Relaxed structures: Zn0.5625Cd0.4375Se/Cd0.5625Mg0.4375S on Zn0.75Cd0.25Se(001)

Each layer is strained to the substrate's lattice, and an alloy is one quasirandom cell.

Bulk Cd0.5625Mg0.4375S, strained in its (001) plane (9 Cd, 7 Mg and 16 S atoms), relaxed in r2SCAN+rVV10:
32
Lattice="8.1515 0 0 0 8.1515 0 0 0 11.5367" pbc="T T T"
Cd 4.096 8.128 0.745
Mg 4.096 4.095 0.752
Cd 8.129 4.096 0.771
Cd 8.132 8.126 0.756
S 2.099 4.148 2.158
S 6.049 4.077 2.227
S 2.04 8.094 2.235
S 6.113 8.149 2.297
Cd 2.046 2.07 3.622
Mg 6.112 2.058 3.618
Mg 2.046 6.095 3.631
Mg 6.111 6.094 3.623
S 8.09 2.103 5.047
S 0 6.045 4.98
S 4.081 6.048 4.991
S 4.143 2.1 5.057
Cd 4.096 8.131 6.441
Cd 8.131 8.13 6.441
Mg 4.095 4.096 6.464
Mg 8.132 4.096 6.465
S 2.039 4.074 7.796
S 6.112 4.145 7.862
S 2.041 8.145 7.913
S 6.109 8.094 7.975
Cd 6.1 2.075 9.346
Cd 2.054 2.07 9.357
Cd 2.047 6.073 9.369
Mg 6.091 6.087 9.351
S -0.001 2.041 10.833
S 4.137 6.047 10.817
S 8.081 6.104 10.764
S 4.079 2.098 10.884

A superlattice of the two layers (24 Cd, 11 Mg, 24 S, 24 Se and 13 Zn atoms), relaxed in r2SCAN:
96
Lattice="8.1515 0 0 0 8.1515 0 0 0 35.1775" pbc="T T T"
Zn 0.014 0.009 0.626
Zn 4.059 0.014 0.612
Zn 0.017 4.061 0.676
Cd 4.052 4.079 0.69
Se 2.04 0.086 2.03
Se 6.109 8.144 1.957
Se 6.222 4.091 2.146
Se 1.926 3.97 2.222
Zn 2.014 1.958 3.623
Cd 6.117 1.972 3.68
Cd 2.021 6.173 3.66
Cd 6.125 6.191 3.701
Se 0.123 1.905 5.174
Se 3.938 1.923 5.154
Se 0.01 6.216 5.339
Se 4.061 6.221 5.316
Zn 4.022 0.048 6.75
Cd 0.051 4.008 6.743
Cd 4.021 4.021 6.743
Zn 0.035 0.038 6.751
Se 6.116 0.131 8.072
Se 2.017 0.01 8.21
Se 6.114 3.966 8.316
Se 2.034 4.083 8.454
Zn 2.012 1.977 9.701
Zn 6.141 1.971 9.695
Zn 2.011 6.193 9.71
Cd 6.151 6.199 9.692
Se 4.075 1.903 11.018
Se 0.004 2 11.127
Se 3.966 6.249 11.15
Se 0.119 6.135 11.26
Cd 4.029 4.033 12.54
Zn 0.038 0.036 12.614
Zn 4.029 0.05 12.596
Zn 0.048 4.025 12.552
Se 6.1 0.019 13.902
Se 6.221 4.067 13.963
Se 2.044 0.128 14.053
Se 1.933 3.947 14.117
Zn 2.027 2.019 15.623
Cd 6.108 2.023 15.601
Cd 2.038 6.132 15.571
Cd 6.114 6.14 15.553
Se 0.095 2.006 17.118
Se 3.967 2.086 17.125
Se 4.088 6.058 17.208
Se 8.14 6.142 17.197
Cd 0.003 0.021 18.834
Cd 4.072 0.018 18.759
Cd 0 4.053 18.763
Mg 4.069 4.053 18.756
S 6.048 4.047 20.199
S 2.101 4.132 20.188
S 6.095 0.011 20.313
S 2.056 8.106 20.307
Mg 6.109 2.064 21.631
Mg 6.105 6.073 21.597
Cd 2.051 2.081 21.683
Mg 2.046 6.081 21.651
S 4.091 6.036 22.988
S 8.137 6.034 22.974
S 4.162 2.105 23.087
S 8.076 2.107 23.069
Cd 4.104 8.118 24.439
Cd 8.127 8.12 24.441
Mg 4.101 4.1 24.475
Mg 8.132 4.1 24.475
S 2.044 4.079 25.789
S 6.113 4.154 25.861
S 2.045 8.147 25.911
S 6.111 8.09 25.986
Cd 6.096 2.084 27.338
Cd 2.065 2.077 27.355
Cd 2.065 6.074 27.368
Mg 6.098 6.083 27.354
S 8.088 6.084 28.743
S -0.001 2.069 28.82
S 4.152 6.032 28.822
S 4.086 2.112 28.896
Cd 8.126 8.126 30.229
Mg 4.104 4.099 30.316
Cd 8.121 4.105 30.326
Cd 4.114 8.124 30.273
S 2.097 4.162 31.709
S 2.022 8.073 31.704
S 6.052 4.095 31.809
S 6.146 8.135 31.807
Cd 2.019 2.037 33.094
Mg 6.137 2.033 33.128
Mg 2.02 6.125 33.154
Mg 6.136 6.123 33.196
S 4.127 1.941 34.487
S 4.056 6.222 34.485
S 8.109 2.056 34.581
S 0.026 6.092 34.586
